Relaxed structures: amorphous Hf83Ba17 oxide

A learned potential made each cell by melting and quenching, and DFT then relaxed it at 0 K.

A cell of the glass, with its volume free (Ba6Hf29O64), relaxed in r2SCAN+rVV10:
99
Lattice="11.0939 0 0 0 11.0939 0 0 0 11.0939" pbc="T T T"
O 5.414 0.103 0.126
Hf 0.686 5.363 0.241
O 1.728 1.137 0.362
Hf 4.205 9.239 0.377
O 2.148 9.422 0.54
Hf 2.671 2.885 0.804
Hf 7.906 5.315 0.806
O 9.901 4.911 0.935
O 7.919 0.208 1.2
O 10.853 10.474 1.192
O 10.073 1.948 1.264
O 6.461 9.279 1.266
O 1.868 6.475 1.39
O 8.135 7.189 1.503
O 1.017 3.826 1.594
O 6.011 5.751 1.557
O 4.382 7.751 1.71
O 3.994 4.123 1.837
O 5.806 2.013 1.958
O 3.958 10.543 1.964
Hf 1.932 10.937 1.968
Hf 5.959 11.027 2.227
Hf 3.509 6.011 2.358
Hf 9.53 0.365 2.493
O 2.836 1.758 2.548
O 7.878 3.99 2.494
Hf 6.43 7.648 2.454
Ba 10.369 7.724 2.542
Hf 10.282 3.64 2.657
Hf 5.892 3.917 2.795
O 0.629 0.552 3.377
O 7.419 0.229 3.685
O 9.984 5.293 3.671
O 5.564 9.465 3.668
O 2.113 9.554 3.666
O 9.449 1.989 3.889
O 5.355 5.649 3.97
O 2.709 5.67 4.039
O 9.762 10.064 3.984
O 7.566 7.903 4.114
O 0.596 3.166 4.285
Hf 2.356 2.017 4.452
O 6.088 2.998 4.592
Hf 7.679 1.914 4.893
Hf 3.83 9.555 4.856
Hf 0.542 10.175 4.859
Hf 7.296 9.709 5.037
O 3.627 0.507 5.073
O 0.145 8.118 5.092
O 3.36 3.448 5.398
Ba 0.689 5.572 5.362
Ba 7.728 5.642 5.503
O 3.666 7.562 5.537
Hf 4.101 5.342 5.649
O 1.081 0.979 5.849
Hf 10.546 2.376 5.9
O 8.651 3.222 6.061
O 5.584 9.738 6.144
O 7.711 0.468 6.257
O 2.345 9.578 6.45
O 8.537 9.036 6.464
Hf 10.327 8.197 6.844
O 10.899 10.175 6.854
O 0.161 3.769 7.046
O 5.512 4.783 6.953
Ba 4.885 2.057 7.148
O 2.728 5.635 7.321
O 9.529 6.395 7.309
Hf 2.818 7.653 7.438
O 9.944 1.359 7.505
Hf 1.892 0.148 7.683
Hf 9.045 10.7 7.826
O 4.806 7.613 7.853
O 2.349 2.092 7.983
O 0.857 7.742 8.121
Hf 5.306 9.482 8.154
O 3.822 10.829 8.255
O 7.2 10.068 8.49
Hf 1.331 3.69 8.659
Ba 8.769 3.27 8.87
O 9.733 8.751 8.87
Hf 9.715 6.756 9.303
O 0.893 10.683 9.35
O 11.007 5.185 9.39
O 6.895 1.34 9.532
Ba 5.101 5.655 9.471
O 2.952 8.244 9.545
O 0.108 2.557 9.712
O 9.198 0.099 9.858
O 8.038 6.003 9.939
Hf 1.071 8.773 10.019
O 5.662 8.93 10.083
O 4.107 2.699 10.409
O 2.235 4.421 10.39
Hf 7.224 10.499 10.494
Hf 10.872 0.887 10.769
O 6.862 3.863 10.846
O 10.998 7.34 10.886
Hf 5.851 2.16 10.984

A cell of the glass, with its volume free (Ba6Hf29O64), relaxed in r2SCAN+rVV10:
99
Lattice="11.1327 0 0 0 11.1327 0 0 0 11.1327" pbc="T T T"
O 2.721 10.366 0.119
O 8.527 10.184 0.195
Hf 1.506 0.861 0.521
O 10.073 3.891 0.591
Ba 1.502 5.468 0.628
Hf 5.129 5.514 0.717
O 7.03 4.631 0.928
O 10.644 1.079 0.968
O 0.132 8.222 0.954
Hf 9.172 8.494 0.968
O 5.469 1.742 1.216
O 9.274 6.284 1.28
O 3.654 6.901 1.261
O 3.803 4.311 1.59
Hf 7.243 2.754 1.871
O 4.505 9.109 1.925
Hf 5.368 10.902 1.886
O 2.044 2.112 1.959
O 1.168 10.804 2.217
O 7.729 8.155 2.359
Hf 3.961 2.604 2.486
Hf 7.814 6.1 2.626
O 8.789 1.852 2.717
O 5.733 6.082 2.724
O 9.806 9.561 2.719
Hf 0.753 8.871 2.771
O 3.904 0.485 3.005
Hf 10.189 0.493 2.988
O 6.878 10.947 3.097
Hf 4.442 7.573 3.188
O 7.844 4.167 3.35
Ba 10.556 4.077 3.442
O 2.392 7.852 3.368
O 5.777 2.762 3.455
Hf 2.021 0.706 3.936
O 0.216 1.695 4.097
O 9.156 6.241 4.084
Hf 7.884 9.498 4.062
O 6.059 8.362 4.328
O 2.995 2.523 4.406
O 0.169 7.742 4.435
O 0.816 10.237 4.428
O 1.626 5.112 4.585
O 9.461 10.871 4.821
Hf 6.42 4.094 4.901
O 3.912 7.075 5.188
Hf 1.85 6.969 5.291
O 4.562 4.439 5.432
Ba 5.406 0.811 5.479
O 8.959 8.469 5.531
O 2.939 0.014 5.571
O 6.936 5.926 5.596
Hf 10.796 9.291 5.718
Hf 2.72 3.92 5.847
O 7.19 10.33 5.875
Hf 8.932 6.409 6.025
O 7.055 2.809 6.18
Hf 5.62 7.528 6.197
O 9.762 4.577 6.405
Ba 9.594 1.907 6.57
O 1.599 8.678 6.629
O 4.844 9.312 6.659
O 1.026 3.145 7.071
O 2.082 5.749 7.064
O 10.673 6.863 7.099
Hf 3.087 9.936 7.134
O 7.544 7.666 7.311
Hf 8.197 9.741 7.409
O 10.23 9.872 7.538
O 3.614 3.554 7.767
Hf 0.046 4.975 7.891
O 5.093 6.649 8.015
O 2.868 0.619 8.146
O 8.393 0.448 8.466
Ba 6.31 3.368 8.645
Hf 2.096 2.511 8.75
Hf 3.419 5.614 8.722
O 7.031 9.406 9.039
O 5.699 0.962 9.077
O 9.811 3.688 9.077
O 3.668 9.422 9.105
Hf 6.893 7.338 9.247
O 7.597 5.465 9.301
Ba 0.42 8.429 9.267
O 1.719 4.413 9.384
O 10.853 6.027 9.667
Hf 4.036 0.211 9.805
O 0.542 1.579 9.827
O 2.742 7.082 9.95
Hf 7.286 0.036 10.078
O 4.589 4.776 10.096
O 8.676 7.56 10.292
O 3.041 1.831 10.51
Hf 9.19 5.429 10.518
Hf 9.886 2.293 10.614
O 5.626 7.372 10.828
O 7.91 1.914 11.023
Hf 3.922 8.5 11.041
O 5.465 10.35 11.038

A cell of the glass, with its volume free (Ba6Hf29O64), relaxed in r2SCAN+rVV10:
99
Lattice="11.0858 0 0 0 11.0858 0 0 0 11.0858" pbc="T T T"
O 3.231 9.339 0.003
O 7.313 0.889 0.212
O 2.161 3.669 0.374
O 0.226 5.705 0.364
O 7.891 7.679 0.496
O 10.221 3.182 0.571
O 8.721 5.246 0.59
Hf 9.849 7.211 0.687
Hf 3.776 0.123 0.781
Hf 9.098 11.053 0.856
O 5.068 7.078 1.028
O 4.66 1.87 1.202
O 10.074 9.169 1.199
Ba 4.526 4.578 1.598
Hf 0.871 4.359 1.849
Hf 6.455 8.623 1.812
Hf 6.358 1.307 2.038
O 1.035 2.109 1.996
O 5.367 10.486 1.952
Hf 8.694 3.786 2.096
O 8.524 1.672 2.162
O 6.69 3.404 2.172
Ba 2.229 8.004 2.308
O 7.869 10.152 2.274
O 2.663 10.793 2.403
O 10.232 0.085 2.611
O 10.371 7.121 2.654
O 2.223 5.34 2.814
O 10.349 4.553 3.062
Hf 9.594 9.055 3.234
Hf 1.014 0.432 3.274
O 7.923 7.821 3.421
O 5.303 8.051 3.42
O 7.772 5.29 3.572
O 0.542 9.469 3.638
O 5.874 1.694 4.002
Hf 9.086 1.115 4.122
O 8.59 3.05 4.221
O 5.32 5.092 4.334
Hf 9.516 6.075 4.261
Hf 6.651 3.558 4.424
Ba 4.382 10.335 4.478
O 10.939 1.53 4.632
Hf 6.428 6.911 4.658
O 9.154 10.213 4.853
O 10.218 7.868 5.139
O 2.479 8.255 5.132
O 1.851 0.036 5.161
Ba 2.945 5.747 5.422
Hf 0.801 9.095 5.626
O 7.859 0.951 5.839
O 6.482 9.058 5.776
O 8.1 6.482 5.941
O 10.51 5.333 5.966
O 5.135 6.88 6.295
O 1.777 3.141 6.376
O 6.861 3.398 6.406
Hf 0.828 1.237 6.493
Hf 8.037 10.124 6.532
O 10.999 10.545 7.045
O 10.329 2.445 7.122
O 0.505 7.772 7.235
O 4.141 10.361 7.198
Ba 4.357 2.081 7.299
Hf 0.356 4.17 7.321
Hf 9.633 6.888 7.258
Hf 5.105 8.568 7.356
Hf 8.24 2.2 7.47
O 9.033 8.788 7.816
O 1.983 5.506 7.937
O 2.129 0.935 7.984
O 8.67 0.3 8.191
O 6.661 9.64 8.231
Ba 6.369 5.006 8.295
O 6.55 1.767 8.521
O 10.723 5.698 8.621
O 3.317 8.339 8.562
O 8.645 3.626 8.889
O 8.37 6.486 8.914
O 5.747 7.385 8.985
Hf 1.279 7.474 9.017
Hf 10.286 10.092 9.004
Hf 2.941 10.487 8.951
O 4.182 3.927 9.209
O 1.161 9.548 9.194
O 0.655 3.431 9.384
Hf 6.677 0.114 9.595
Hf 7.588 8.205 9.627
Hf 2.493 4.621 9.69
O 4.659 0.182 9.823
O 10.536 7.994 9.948
Hf 9.834 4.55 10.134
O 8.523 9.958 10.217
O 2.733 6.508 10.397
O 10.547 0.515 10.499
Hf 4.392 7.868 10.465
O 2.254 0.719 10.642
O 6.042 9.19 10.811
Hf 0.822 2.004 10.989

A cell of the glass, with its volume free (Ba6Hf29O64), relaxed in r2SCAN+rVV10:
99
Lattice="11.0366 0 0 0 11.0366 0 0 0 11.0366" pbc="T T T"
O 9.741 0.818 0.132
O 1.668 0.197 0.51
O 4.044 1.516 0.532
O 7.933 6.786 0.454
Hf 3.689 10.507 0.542
O 8.753 3.667 0.668
Ba 2.294 6.668 0.744
Hf 7.089 8.635 0.707
Hf 10.685 10.252 0.84
Hf 2.105 2.17 0.892
O 0.218 2.932 0.887
Hf 7.21 4.972 1.008
Ba 7.061 1.226 1.117
O 5.718 3.518 1.113
O 3.175 4.1 1.081
O 10.779 5.744 1.302
O 8.84 9.496 1.397
O 5.601 10.081 1.388
O 0.715 8.67 1.743
O 3.384 8.73 1.981
Hf 10.183 4.148 2.123
O 5.708 5.743 2.164
Hf 4.351 4.3 2.739
O 6.563 8.109 2.7
O 0.126 10.915 2.749
Ba 9.697 7.47 2.823
O 3.366 10.922 2.786
O 2.399 2.335 2.895
O 8.257 5.067 2.861
O 3.158 5.983 3.114
Hf 4.902 9.279 3.186
Hf 1.678 9.542 3.238
O 5.031 2.586 3.549
O 10.364 2.361 3.636
O 7.931 1.103 3.841
O 0.358 4.752 3.89
Hf 6.585 6.395 3.911
Hf 9.759 0.331 4.137
Hf 3.839 1.242 4.211
O 0.955 7.748 4.284
Hf 1.139 2.862 4.404
O 5.416 10.892 4.477
Hf 1.916 5.948 4.63
O 3.269 9.059 4.586
O 5.48 4.93 4.653
O 2.839 4.011 4.775
O 8.399 9.833 4.947
O 1.954 1.048 5.092
O 8.198 6.692 5.059
O 5.803 7.985 5.144
O 0.363 10.076 5.095
Hf 7.067 0.404 5.511
Ba 9.031 3.911 5.586
O 9.76 0.929 6.041
O 3.517 6.336 5.992
Hf 4.374 4.081 6.15
O 4.393 2.002 6.218
Hf 0.421 8.347 6.238
Hf 4.109 8.396 6.226
Hf 7.841 8.287 6.262
O 0.609 2.86 6.375
O 0.942 6.293 6.521
Hf 0.65 0.664 6.634
O 7.162 2.065 6.682
O 9.655 8.112 7.049
O 2.225 8.379 7.229
O 4.514 10.139 7.203
O 7.043 10.068 7.171
O 2.784 4.28 7.507
O 5.701 4.802 7.477
O 0.436 9.994 7.665
O 2.253 1.127 7.918
Hf 2.628 6.277 7.93
Hf 4.166 0.945 8.024
O 8.512 4.487 7.97
O 7.001 7.562 8.001
O 4.383 7.545 8.116
Hf 7.06 3.263 8.332
Hf 1.302 3.098 8.376
O 10.889 1.638 8.668
Ba 9.109 10.761 8.661
O 5.129 2.476 8.943
Hf 5.804 9.302 8.854
Hf 5.731 6.242 8.996
O 1.286 7.017 9.249
Hf 1.425 9 9.173
O 0.009 4.152 9.397
Ba 9.721 6.373 9.386
O 8.051 2.107 9.593
O 3.894 5.457 9.623
O 4.714 10.819 9.674
O 2.504 2.87 9.985
O 6.465 4.66 10.048
O 7.252 9.857 10.11
O 10.764 9.187 10.156
Hf 9.911 2.605 10.256
O 5.7 7.834 10.36
O 2.927 9.101 10.351
Hf 4.417 3.582 10.529

A cell of the glass, with its volume free (Ba6Hf29O64), relaxed in r2SCAN+rVV10:
99
Lattice="11.11 0 0 0 11.11 0 0 0 11.11" pbc="T T T"
O 6.845 8.31 0.016
Hf 0.034 3.178 0.312
O 8.989 3.191 0.43
O 10.441 1.075 0.549
O 3.899 1.578 0.708
O 5.209 6.418 0.767
O 2.445 8.237 1.209
O 10.406 9.528 1.399
O 8.168 0.026 1.471
Hf 8.206 4.755 1.534
O 5.736 9.898 1.545
O 2.184 0.032 1.645
O 1.705 3.255 1.648
O 6.428 3.935 1.769
O 10.424 4.622 1.827
Ba 0.1 7.122 1.753
Hf 6.3 7.763 1.854
Hf 3.626 9.705 1.894
O 7.858 6.629 2.291
Hf 10.124 0.135 2.366
Hf 2.892 1.816 2.383
Ba 3.485 5.753 2.971
Hf 6.845 10.83 3.003
O 4.42 8.128 3.084
O 10.698 1.976 3.297
O 7.396 1.642 3.456
O 4.5 2.581 3.454
O 4.478 10.807 3.498
O 8.453 4.159 3.584
O 6.802 8.814 3.645
Hf 6.375 3.462 3.722
Hf 10.568 4.071 3.791
O 0.326 10.597 3.831
O 8.766 10.602 3.909
O 0.986 5.587 3.984
O 10.33 7.673 4.178
O 2.508 1.231 4.339
O 5.626 5.181 4.431
Hf 5.099 9.174 4.838
Hf 0.655 1.216 4.985
Ba 7.8 6.691 5.027
Hf 10.186 9.421 5.011
O 6.329 10.997 5.042
Hf 4.453 1.21 5.223
Hf 7.979 1.04 5.395
O 0.32 3.14 5.446
O 9.959 5.26 5.417
O 6.213 2.381 5.641
Hf 0.412 6.6 5.682
O 10.043 0.39 5.819
O 4.082 7.868 6.027
O 0.69 8.705 6.171
O 4.144 10.53 6.196
O 9.003 8.693 6.427
O 3.528 2.443 6.539
O 8.858 2.521 6.507
O 6.354 8.779 6.548
Ba 4.304 5.226 6.777
O 1.877 5.891 6.778
O 1.142 0.575 7.125
Hf 10.004 4.053 7.055
O 7.992 0.198 7.286
Hf 4.537 9.055 7.644
O 10.642 6.045 7.746
Hf 10.029 1.027 7.773
Hf 7.814 9.369 7.86
Hf 1.14 9.658 7.901
Hf 2.209 2.306 8.046
O 0.087 2.759 8.01
O 8.473 4.641 8.158
Ba 6.608 2.632 8.293
O 10.359 10.216 8.464
O 2.993 9.892 8.616
O 2.579 4.167 8.651
O 7.704 7.391 8.725
O 1.473 7.804 8.701
O 5.971 9.95 8.773
Hf 1.329 5.734 8.858
O 3.627 1.433 9.111
O 5.575 4.967 9.106
O 8.959 1.817 9.204
O 4.477 7.639 9.186
Hf 9.199 6.126 9.337
Hf 6.144 6.619 10.011
O 10.977 4.78 10.107
O 8.331 10.27 10.051
O 1.363 2.031 10.243
O 1.174 9.964 10.23
O 10.187 7.696 10.302
Hf 2.747 8.225 10.271
O 2.348 6.239 10.53
Hf 10.248 9.614 10.546
Hf 2.679 0.478 10.577
O 6.492 1.16 10.629
Hf 6.297 10.275 10.692
O 7.903 5.658 10.797
Ba 4.013 3.959 10.853
Hf 8.432 1.373 11.02
O 3.999 9.909 10.969
